Relaxed point defects in La2O3 (Ia-3)

Each is one defect in a periodic cell, named by the atoms that it adds and removes. Nearby atoms may have rearranged, and its site needn't be the most stable one. Unless it was free, the lattice is the bulk crystal's, which may come from another functional.

Ba in place of one La atom (BaLa31O48, charge +1), loosely relaxed in r2SCAN:
80
Lattice="0 0 -11.3791 0 11.3791 0 11.3791 0 0" pbc="T T T"
La 5.706 2.858 -11.088
La 11.269 8.438 -11.128
O 9.647 9.885 -10.269
O 4.065 1.425 -10.2
O 9.959 1.869 -10.104
O 7.333 4.314 -10.101
O 1.669 7.171 -10.103
O 1.274 4.022 -9.999
O 6.904 7.339 -10.01
O 4.434 9.664 -10.012
O 7.052 1.25 -9.678
O 4.276 4.433 -9.708
O 9.974 6.895 -9.727
O 1.974 10.8 -8.991
La 2.917 2.886 -8.603
La 5.324 0.001 -8.535
Ba 10.878 0 -8.534
La 8.48 2.869 -8.522
La 0.314 5.691 -8.535
La 5.995 5.69 -8.534
La 2.915 8.495 -8.464
La 8.48 8.513 -8.546
O 1.974 0.581 -8.074
O 4.275 6.947 -7.36
O 7.05 10.131 -7.387
O 9.975 4.486 -7.339
O 4.435 1.714 -7.056
O 6.905 4.041 -7.058
O 1.273 7.358 -7.066
O 1.667 4.21 -6.965
O 7.335 7.065 -6.969
O 9.958 9.51 -6.962
O 4.067 9.955 -6.867
O 9.644 1.494 -6.799
La 5.706 8.517 -5.978
La 11.27 2.939 -5.94
La 8.479 5.408 -5.688
La 2.822 5.998 -5.667
La 8.511 11.033 -5.669
La 2.912 0.256 -5.65
La 5.68 2.849 -5.36
La 11.346 8.513 -5.347
O 7.334 1.371 -4.412
O 1.257 1.638 -4.438
O 3.988 4.306 -4.429
O 9.669 7.07 -4.4
O 1.7 9.988 -4.396
O 10.115 4.024 -4.312
O 4.387 7.368 -4.291
O 6.945 9.691 -4.297
O 4.278 1.234 -4.007
O 7.061 4.436 -3.999
O 1.369 6.926 -3.99
O 10.001 10.113 -3.97
La 8.509 2.831 -2.858
La 2.828 2.858 -2.869
La 0.327 0.001 -2.844
La 5.346 5.69 -2.844
La 11.029 5.689 -2.842
La 2.821 8.516 -2.816
La 8.508 8.546 -2.832
La 6.01 11.378 -2.844
O 10.001 1.267 -1.715
O 1.372 4.45 -1.7
O 7.061 6.942 -1.688
O 4.276 10.144 -1.684
O 6.946 1.688 -1.392
O 4.39 4.013 -1.395
O 10.113 7.356 -1.377
O 1.698 1.392 -1.289
O 9.666 4.309 -1.289
O 3.99 7.073 -1.255
O 7.338 10.009 -1.279
O 1.255 9.743 -1.247
La 11.345 2.871 -0.339
La 5.682 8.535 -0.33
La 8.51 0.345 -0.017
La 2.82 5.382 -0.021
La 8.481 5.973 0.001
La 2.914 11.124 -0.039

Ba in place of one La atom (BaLa31O48, charge +2, atomic moments summing to 0.9 μB), loosely relaxed in r2SCAN:
80
Lattice="0 0 -11.3791 0 11.3791 0 11.3791 0 0" pbc="T T T"
La 8.487 5.986 -11.373
La 5.711 2.867 -11.093
La 11.284 8.439 -11.129
O 4.057 1.442 -10.19
O 9.695 9.926 -10.23
O 9.974 1.865 -10.092
O 7.344 4.319 -10.099
O 1.665 7.164 -10.103
O 1.28 4.019 -10.002
O 6.897 7.36 -10
O 4.366 9.696 -10.016
O 7.05 1.257 -9.671
O 4.283 4.46 -9.715
O 9.975 6.91 -9.724
O 1.986 10.791 -9.036
La 2.937 2.957 -8.618
La 5.335 0.005 -8.534
Ba 10.863 0.014 -8.52
La 8.486 2.876 -8.527
La 0.304 5.686 -8.537
La 6.01 5.691 -8.531
La 8.484 8.517 -8.54
La 2.938 8.41 -8.448
O 2.077 0.493 -8.142
O 7.047 10.134 -7.387
O 9.971 4.486 -7.332
O 4.29 6.914 -7.339
O 4.366 1.691 -7.051
O 6.903 4.027 -7.061
O 1.277 7.352 -7.068
O 1.661 4.212 -6.966
O 7.343 7.069 -6.967
O 9.972 9.524 -6.969
O 4.055 9.939 -6.883
O 9.689 1.474 -6.817
La 5.711 8.516 -5.968
La 11.279 2.96 -5.924
La 8.481 5.41 -5.681
La 2.819 5.984 -5.651
La 8.513 11.023 -5.666
La 2.941 0.227 -5.577
La 5.685 2.85 -5.362
La 11.345 8.509 -5.343
O 1.268 1.625 -4.457
O 7.35 1.38 -4.428
O 4 4.303 -4.43
O 9.667 7.071 -4.396
O 1.695 9.978 -4.379
O 10.116 4.027 -4.306
O 4.386 7.365 -4.286
O 6.953 9.694 -4.296
O 4.298 1.231 -3.987
O 7.051 4.428 -4.008
O 1.371 6.928 -3.985
O 9.998 10.109 -3.971
La 8.51 2.842 -2.852
La 2.824 2.872 -2.876
La 0.311 0.005 -2.847
La 6.043 0.006 -2.842
La 5.356 5.694 -2.841
La 11.026 5.697 -2.838
La 2.821 8.507 -2.81
La 8.513 8.547 -2.83
O 9.995 1.274 -1.714
O 1.37 4.453 -1.705
O 7.054 6.958 -1.669
O 4.303 10.147 -1.709
O 6.954 1.695 -1.385
O 4.387 4.016 -1.399
O 10.119 7.369 -1.369
O 1.692 1.407 -1.311
O 9.665 4.319 -1.285
O 7.353 10.007 -1.258
O 4 7.08 -1.249
O 1.266 9.76 -1.241
La 11.341 2.875 -0.346
La 5.69 8.536 -0.326
La 2.948 11.157 -0.126
La 8.515 0.361 -0.012
La 2.817 5.392 -0.037

Ba in place of one La atom (BaLa31O48, charge +3), loosely relaxed in r2SCAN:
80
Lattice="0 0 -11.3791 0 11.3791 0 11.3791 0 0" pbc="T T T"
La 8.482 5.971 -11.377
La 5.699 2.866 -11.095
La 11.283 8.435 -11.14
O 9.679 9.906 -10.26
O 4.057 1.434 -10.187
O 9.967 1.864 -10.101
O 7.333 4.314 -10.1
O 1.658 7.16 -10.108
O 1.275 4.025 -9.999
O 6.896 7.348 -9.995
O 4.38 9.677 -10.026
O 7.045 1.244 -9.672
O 4.276 4.45 -9.715
O 9.969 6.902 -9.732
O 2.012 10.815 -8.957
La 2.926 2.936 -8.608
La 5.322 0 -8.538
La 8.48 2.874 -8.53
La 0.3 5.688 -8.535
La 5.996 5.683 -8.531
La 2.917 8.438 -8.461
La 8.48 8.504 -8.548
Ba 10.871 11.374 -8.533
O 2.007 0.559 -8.102
O 4.275 6.931 -7.353
O 7.046 10.136 -7.393
O 9.97 4.482 -7.334
O 4.397 1.699 -7.051
O 6.908 4.022 -7.059
O 1.273 7.36 -7.069
O 1.651 4.216 -6.961
O 7.336 7.066 -6.968
O 9.961 9.506 -6.962
O 4.063 9.944 -6.877
O 9.682 1.467 -6.819
La 5.71 8.511 -5.968
La 11.279 2.944 -5.929
La 8.481 5.409 -5.684
La 2.817 5.985 -5.661
La 8.502 11.019 -5.661
La 2.928 0.236 -5.609
La 5.679 2.851 -5.365
La 11.346 8.51 -5.346
O 1.263 1.625 -4.45
O 7.343 1.375 -4.428
O 3.991 4.304 -4.431
O 9.667 7.066 -4.399
O 1.694 9.986 -4.384
O 10.113 4.022 -4.313
O 4.384 7.366 -4.291
O 6.94 9.694 -4.295
O 4.291 1.229 -4.002
O 7.05 4.431 -4.007
O 1.368 6.926 -3.993
O 9.994 10.106 -3.977
La 2.821 2.864 -2.871
La 0.31 0 -2.846
La 6.023 0.007 -2.84
La 8.517 2.84 -2.846
La 5.35 5.696 -2.849
La 11.024 5.693 -2.841
La 2.821 8.519 -2.812
La 8.507 8.542 -2.838
O 9.991 1.263 -1.71
O 1.368 4.451 -1.708
O 7.05 6.948 -1.667
O 4.289 10.16 -1.689
O 6.945 1.694 -1.39
O 4.391 4.02 -1.401
O 10.109 7.362 -1.374
O 1.69 1.398 -1.303
O 9.671 4.314 -1.283
O 3.993 7.081 -1.254
O 7.339 10.005 -1.264
O 1.258 9.755 -1.248
La 11.354 2.871 -0.338
La 5.689 8.534 -0.323
La 2.924 11.147 -0.08
La 8.503 0.355 -0.022
La 2.816 5.39 -0.031

Ba in place of one La atom (BaLa63O96, charge -1), relaxed in r2SCAN:
160
Lattice="-11.3791 -11.3791 0 -11.3791 0 -11.3791 0 -11.3791 -11.3791" pbc="T T T"
O -13.069 -12.77 -21.504
O -15.795 -15.372 -21.383
O -18.359 -18.185 -21.228
Ba -19.911 -19.912 -19.911
La -16.734 -17.061 -19.936
La -14.224 -14.224 -19.914
La -11.71 -11.387 -19.891
O -18.451 -15.817 -18.752
O -15.692 -12.642 -18.753
O -10.086 -10.261 -18.599
O -15.817 -18.753 -18.451
O -18.186 -21.228 -18.359
O -12.652 -13.076 -18.444
O -15.378 -15.677 -18.323
O -13.115 -10.006 -18.337
O -21.228 -18.359 -18.186
La -17.073 -14.23 -17.397
La -11.395 -8.556 -17.372
La -14.23 -17.397 -17.073
La -19.936 -16.733 -17.061
La -14.232 -11.713 -17.066
La -8.513 -11.076 -17.05
La -17.062 -19.936 -16.733
La -11.377 -14.216 -16.738
O -15.372 -21.384 -15.795
O -18.753 -18.451 -15.817
O -13.066 -15.681 -15.813
O -9.693 -12.769 -15.789
O -15.386 -10.001 -15.805
O -12.642 -18.753 -15.692
O -18.323 -15.378 -15.677
O -15.813 -13.067 -15.681
O -12.654 -7.377 -15.678
O -10.117 -9.689 -15.643
O -15.678 -18.323 -15.378
O -21.383 -15.795 -15.371
O -10.002 -15.805 -15.386
O -12.761 -12.636 -15.377
O -7.065 -10.111 -15.33
La -14.224 -19.914 -14.224
La -17.397 -17.073 -14.23
La -11.713 -17.067 -14.232
La -19.914 -14.223 -14.224
La -14.222 -14.222 -14.221
La -8.535 -14.224 -14.223
La -16.739 -11.377 -14.216
La -11.045 -11.375 -14.215
La -5.357 -11.38 -14.216
La -14.224 -8.533 -14.225
La -8.535 -8.53 -14.226
La -11.71 -5.69 -14.232
O -12.77 -21.504 -13.068
O -10.005 -18.336 -13.115
O -15.681 -15.814 -13.066
O -18.444 -12.652 -13.076
O -7.068 -12.643 -13.062
O -12.754 -10.113 -13.063
O -10.001 -6.94 -13.06
O -12.635 -15.378 -12.76
O -21.504 -13.068 -12.77
O -10.114 -13.062 -12.753
O -15.79 -9.692 -12.769
O -4.427 -9.695 -12.756
O -6.947 -7.368 -12.757
O -12.635 -4.002 -12.765
O -13.077 -18.445 -12.652
O -7.377 -15.679 -12.657
O -18.753 -15.692 -12.642
O -15.378 -12.761 -12.636
O -4.003 -12.766 -12.635
O -9.691 -9.993 -12.621
O -13.063 -7.068 -12.643
La -11.387 -19.891 -11.71
La -17.067 -14.232 -11.712
La -5.691 -14.233 -11.71
La -11.378 -8.531 -11.707
La -8.556 -17.371 -11.395
La -14.216 -16.739 -11.377
La -19.891 -11.71 -11.387
La -8.531 -11.707 -11.377
La -2.839 -11.051 -11.374
La -14.215 -11.044 -11.376
La -8.536 -6.015 -11.38
La -14.217 -5.357 -11.38
La -17.05 -8.512 -11.077
La -5.69 -8.535 -11.054
La -11.374 -2.838 -11.05
La -11.376 -14.215 -11.044
O -18.599 -10.086 -10.26
O -10.261 -18.599 -10.086
O -9.689 -15.643 -10.117
O -13.063 -12.754 -10.114
O -7.373 -9.995 -10.117
O -15.331 -7.065 -10.11
O -4.01 -7.07 -10.129
O -9.699 -4.31 -10.122
O -15.805 -15.387 -10.001
O -18.336 -13.115 -10.005
O -6.94 -13.061 -10
O -12.622 -9.691 -9.993
O -1.252 -9.697 -9.995
O -10.118 -7.373 -9.995
O -12.769 -15.789 -9.692
O -9.994 -12.622 -9.69
O -15.644 -10.116 -9.689
O -4.311 -10.124 -9.7
O -7.074 -6.951 -9.696
O -12.756 -4.427 -9.695
O -9.995 -1.251 -9.696
La -17.372 -11.395 -8.555
La -11.076 -17.051 -8.513
La -14.225 -14.224 -8.534
La -8.531 -14.226 -8.534
La -11.707 -11.377 -8.53
La -6.016 -11.381 -8.535
La -14.226 -8.534 -8.53
La -8.535 -8.535 -8.534
La -2.843 -8.536 -8.538
La -11.053 -5.689 -8.534
La -5.361 -5.693 -8.538
La -8.536 -2.842 -8.534
O -15.679 -12.656 -7.377
O -9.995 -10.118 -7.373
O -1.423 -6.953 -7.382
O -12.758 -6.946 -7.368
O -7.074 -4.447 -7.378
O -10.111 -15.331 -7.065
O -12.644 -13.062 -7.068
O -6.951 -9.696 -7.073
O -4.445 -7.377 -7.073
O -10.129 -4.008 -7.069
O -9.696 -7.074 -6.951
O -4.005 -4.315 -6.954
O -7.38 -1.425 -6.95
O -7.369 -12.758 -6.945
O -13.06 -10 -6.939
La -11.38 -8.535 -6.015
La -5.692 -2.852 -6.024
La -14.233 -11.71 -5.69
La -8.535 -11.053 -5.689
La -2.846 -6.024 -5.693
La -8.539 -5.361 -5.692
La -11.38 -14.216 -5.357
La -5.692 -8.538 -5.361
O -9.695 -12.755 -4.426
O -7.378 -7.073 -4.447
O -1.689 -4.306 -4.432
O -10.123 -9.699 -4.311
O -6.956 -4.004 -4.315
O -4.434 -1.691 -4.307
O -12.766 -12.635 -4.002
O -7.07 -10.128 -4.008
O -4.313 -6.954 -4.007
La -6.024 -5.69 -2.855
La -11.05 -11.373 -2.838
La -8.535 -8.536 -2.842
La -2.846 -2.846 -2.846
O -4.308 -4.433 -1.691
O -6.951 -7.378 -1.426
O -9.696 -9.995 -1.251
